Relaxed surfaces of RuB (P-6m2)

Miller indices refer to the conventional cell with roughly a = 2.8 Å, c = 2.8 Å. A slab's termination, or an adsorbate's site, needn't be the most stable one. Unless it was free, the lattice is the bulk crystal's, which may come from another functional.

A (10-10) slab (4 B and 4 Ru atoms), relaxed in r2SCAN with the first 4 atoms held:
8
Lattice="2.8445 0 0 0 2.857 0 0 0 22.6673" pbc="T T F"
Ru 0 0 6.065
B 1.422 1.428 6.715
Ru 0 1.428 8.434
B 1.422 0 9.259
Ru 0 0 10.912
B 1.422 1.428 11.722
Ru 0 1.428 13.436
B 1.422 0 14.071

A (10-10) slab with H2O added as an adsorbate (20 B, 2 H, 1 O and 20 Ru atoms), relaxed in r2SCAN with the first 20 atoms held:
43
Lattice="-5.6891 2.857 0 -2.8445 -5.7139 0 0 0 22.6673" pbc="T T F"
B -7.111 -2.857 6.091
B -4.267 -2.857 6.091
B -1.422 -2.857 6.091
B -4.267 0 6.091
B -1.422 0 6.091
Ru -2.845 -4.285 6.729
Ru -5.689 -1.428 6.729
Ru -2.845 -1.428 6.729
Ru -5.689 1.428 6.729
Ru -2.845 1.428 6.729
B -4.267 -4.285 8.434
B -7.111 -1.428 8.434
B -4.267 -1.428 8.434
B -1.422 -1.428 8.434
B -4.267 1.428 8.434
Ru -5.689 -2.857 9.259
Ru -2.845 -2.857 9.259
Ru -5.689 0 9.259
Ru -2.845 0 9.259
Ru 0 0 9.259
B -7.117 -2.857 10.915
B -4.267 -2.859 10.916
B -7.105 -0.002 10.915
B -4.264 -0.002 10.917
B -1.425 0 10.917
Ru -2.845 -4.286 11.725
Ru -5.688 -1.432 11.728
Ru -2.845 -1.43 11.727
Ru -5.689 1.428 11.726
Ru -2.845 1.426 11.731
B -4.275 -4.311 13.434
B -7.107 -1.434 13.434
B -4.264 -1.413 13.436
B -1.429 -1.416 13.433
B -4.26 1.41 13.434
Ru -2.849 -2.873 14.089
Ru -5.681 -2.845 14.103
Ru -5.71 0.005 14.115
Ru -5.671 2.846 14.11
Ru -2.845 -0.001 14.152
O -2.858 -0.262 16.405
H -2.102 -0.856 16.524
H -3.641 -0.82 16.519

A (10-10) slab with H2O added as an adsorbate (20 B, 2 H, 1 O and 20 Ru atoms), relaxed in r2SCAN with the first 20 atoms held:
43
Lattice="-5.6891 2.857 0 -2.8445 -5.7139 0 0 0 22.6673" pbc="T T F"
Ru -5.689 -2.857 6.065
Ru -2.845 -2.857 6.065
Ru -5.689 0 6.065
Ru -2.845 0 6.065
Ru 0 0 6.065
B -4.267 -4.285 6.715
B -7.111 -1.428 6.715
B -4.267 -1.428 6.715
B -1.422 -1.428 6.715
B -4.267 1.428 6.715
Ru -2.845 -4.285 8.434
Ru -5.689 -1.428 8.434
Ru -2.845 -1.428 8.434
Ru -5.689 1.428 8.434
Ru -2.845 1.428 8.434
B -7.111 -2.857 9.259
B -4.267 -2.857 9.259
B -1.422 -2.857 9.259
B -4.267 0 9.259
B -1.422 0 9.259
Ru -8.532 -2.857 10.914
Ru -5.691 -2.858 10.913
Ru -2.844 -2.858 10.909
Ru -5.689 0 10.912
Ru -2.845 0 10.91
B -4.267 -4.286 11.716
B -7.111 -1.429 11.73
B -4.263 -1.43 11.716
B -1.425 -1.428 11.716
B -4.268 1.43 11.729
Ru -2.837 -4.287 13.43
Ru -5.688 -1.437 13.427
Ru -2.846 -1.431 13.422
Ru -5.696 1.435 13.43
Ru -2.844 1.429 13.431
B -7.102 -0.009 14.044
B -4.276 0.003 14.033
B -4.272 -2.865 14.052
B -1.415 0.005 14.053
B -7.112 -2.838 14.327
O -7.112 -2.995 15.947
H -6.314 -3.543 16.093
H -5.035 2.127 16.084

A (10-10) slab with NH3 added as an adsorbate (20 B, 3 H, 1 N and 20 Ru atoms), relaxed in r2SCAN with the first 20 atoms held:
44
Lattice="-5.6891 2.857 0 -2.8445 -5.7139 0 0 0 22.6673" pbc="T T F"
Ru -5.689 -2.857 6.065
Ru -2.845 -2.857 6.065
Ru -5.689 0 6.065
Ru -2.845 0 6.065
Ru 0 0 6.065
B -4.267 -4.285 6.715
B -7.111 -1.428 6.715
B -4.267 -1.428 6.715
B -1.422 -1.428 6.715
B -4.267 1.428 6.715
Ru -2.845 -4.285 8.434
Ru -5.689 -1.428 8.434
Ru -2.845 -1.428 8.434
Ru -5.689 1.428 8.434
Ru -2.845 1.428 8.434
B -7.111 -2.857 9.259
B -4.267 -2.857 9.259
B -1.422 -2.857 9.259
B -4.267 0 9.259
B -1.422 0 9.259
Ru -5.689 -2.857 10.91
Ru -2.845 -2.857 10.911
Ru -5.689 0.001 10.909
Ru -2.843 0.001 10.914
Ru -0.002 -0.001 10.914
B -4.266 -4.286 11.732
B -7.108 -1.429 11.718
B -4.271 -1.428 11.716
B -1.422 -1.427 11.731
B -4.268 1.428 11.716
Ru -5.682 -4.286 13.431
Ru -2.839 -4.294 13.427
Ru -5.688 -1.429 13.422
Ru -2.847 -1.42 13.427
Ru -5.692 1.43 13.429
B -7.118 -2.865 14.046
B -4.255 -2.862 14.035
B -1.433 -2.851 14.033
B -4.259 0.009 14.045
B -1.428 0.002 14.372
N -1.414 -0.006 15.981
H -3.916 -4.823 16.321
H -0.796 -0.752 16.3
H -2.358 -0.172 16.325

A (10-10) slab with NH3 added as an adsorbate (20 B, 3 H, 1 N and 20 Ru atoms), relaxed in r2SCAN with the first 20 atoms held:
44
Lattice="-5.6891 2.857 0 -2.8445 -5.7139 0 0 0 22.6673" pbc="T T F"
B -7.111 -2.857 6.091
B -4.267 -2.857 6.091
B -1.422 -2.857 6.091
B -4.267 0 6.091
B -1.422 0 6.091
Ru -2.845 -4.285 6.729
Ru -5.689 -1.428 6.729
Ru -2.845 -1.428 6.729
Ru -5.689 1.428 6.729
Ru -2.845 1.428 6.729
B -4.267 -4.285 8.434
B -7.111 -1.428 8.434
B -4.267 -1.428 8.434
B -1.422 -1.428 8.434
B -4.267 1.428 8.434
Ru -5.689 -2.857 9.259
Ru -2.845 -2.857 9.259
Ru -5.689 0 9.259
Ru -2.845 0 9.259
Ru 0 0 9.259
B -7.103 -2.86 10.916
B -4.262 -2.858 10.92
B -1.427 -2.855 10.92
B -4.276 0.003 10.916
B -1.422 0 10.917
Ru -2.844 -4.287 11.728
Ru -5.689 -1.428 11.727
Ru -2.844 -1.425 11.727
Ru -5.69 1.432 11.729
Ru -2.842 1.426 11.729
B -4.257 -4.255 13.438
B -1.429 -1.452 13.437
B -7.122 -1.405 13.435
B -4.258 -1.444 13.435
B -4.267 1.43 13.436
Ru -5.713 -2.845 14.115
Ru -5.664 -0.007 14.118
Ru -2.836 0.017 14.094
Ru -0.008 -0.013 14.097
Ru -2.845 -2.855 14.17
N -2.847 -2.758 16.35
H -2.01 -2.28 16.667
H -3.663 -2.241 16.662
H -2.869 -3.688 16.753
